Relaxed structures from a DFT study of gaseous SiCl3I; name: trichloroiodosilane

They can include metastable forms and fragments. An ion may have rearranged or come apart. Learned potentials proposed many of the starting structures.

The cation of SiCl3I (3 Cl, 1 I and 1 Si atoms, charge +1, doublet), relaxed in ωB97X-D3(BJ):
5
pbc="F F F"
Si -0.078 -0.015 -0.248
Cl -0.06 -1.889 -0.874
Cl -1.826 0.646 0.448
Cl 0.93 1.259 -1.373
I 1.035 -0.001 2.047

The anion of SiCl3I (3 Cl, 1 I and 1 Si atoms, charge -1, doublet), relaxed in ωB97X-D3(BJ):
5
pbc="F F F"
Si 0.073 -0.287 0.019
Cl -0.496 -1.882 -1.359
Cl -1.829 0.519 0.419
Cl 0.877 1.089 -1.357
I 1.375 0.562 2.278
